Relaxed point defects in Cu7Ag (Fm-3m)

Each is one defect in a periodic cell, named by the atoms that it adds and removes. Nearby atoms may have rearranged, and its site needn't be the most stable one. Unless it was free, the lattice is the bulk crystal's, which may come from another functional.

One interstitial F atom (Ag8Cu56F), relaxed in r2SCAN with the lattice free:
65
Lattice="7.3609 -0.0016 -7.3609 -7.3593 -7.3593 0 0 7.3593 -7.3593" pbc="T T T"
Cu 1.847 0.008 -12.85
Cu 7.341 5.502 -12.85
Cu 1.834 -1.844 -11.041
Ag -0.009 -0.002 -11.04
Cu 3.665 0.011 -11.036
Cu 1.844 1.828 -11.036
Ag 3.674 3.675 -11.046
Cu 7.338 3.684 -11.036
Cu 5.521 5.505 -11.036
Cu 1.834 -3.68 -9.206
Cu -3.649 -1.851 -9.212
Cu 0.001 -1.837 -9.198
Cu 3.67 -1.844 -9.206
Cu -1.842 -0.003 -9.199
Cu 1.827 -0.011 -9.198
Cu 5.479 0.008 -9.219
Cu -0.008 1.831 -9.199
Cu 3.664 1.828 -9.216
Cu -3.627 1.885 -9.182
Cu 7.341 1.87 -9.219
Cu -1.895 3.617 -9.182
Cu 1.841 3.639 -9.212
Cu 5.521 3.685 -9.216
F 0.918 6.431 -8.29
Cu 1.847 -5.489 -7.353
Ag -0.009 -3.679 -7.363
Cu 3.665 -3.675 -7.351
Cu 5.479 -1.857 -7.353
Cu -1.842 -1.838 -7.364
Cu 1.827 -1.837 -7.372
Ag -3.69 -0.004 -7.366
Cu 0 -0.01 -7.371
Ag 3.669 -0.002 -7.363
Cu 1.828 1.831 -7.364
Cu 5.461 1.888 -7.372
Cu 3.725 3.624 -7.37
Ag -0.006 3.679 -7.366
Cu -1.839 1.828 -7.346
Cu -0.218 -7.151 -7.153
Cu -5.306 -2.064 -7.138
Cu 0 -5.472 -5.474
Cu -1.849 -3.681 -5.523
Cu 1.844 -3.675 -5.533
Cu 3.664 -1.854 -5.533
Cu -3.627 -1.821 -5.477
Cu -0.008 -1.838 -5.53
Cu -1.839 0.016 -5.533
Cu 1.828 -0.003 -5.53
Cu 5.461 -0.01 -5.474
Cu -3.686 1.837 -5.525
Cu -0.026 1.828 -5.533
Cu 3.671 1.838 -5.523
Cu 1.81 3.617 -5.477
Cu -1.847 3.676 -5.525
Cu -1.849 -5.521 -3.683
Ag -3.687 -3.683 -3.685
Cu -0.001 -3.736 -3.738
Cu 1.841 -1.851 -3.722
Cu -1.895 -1.821 -3.744
Ag -0.006 -0.004 -3.682
Cu 3.725 -0.009 -3.738
Cu -1.847 1.837 -3.685
Cu 1.81 1.885 -3.744
Cu -5.306 -7.136 -2.066
Cu -0.234 -2.064 -2.066
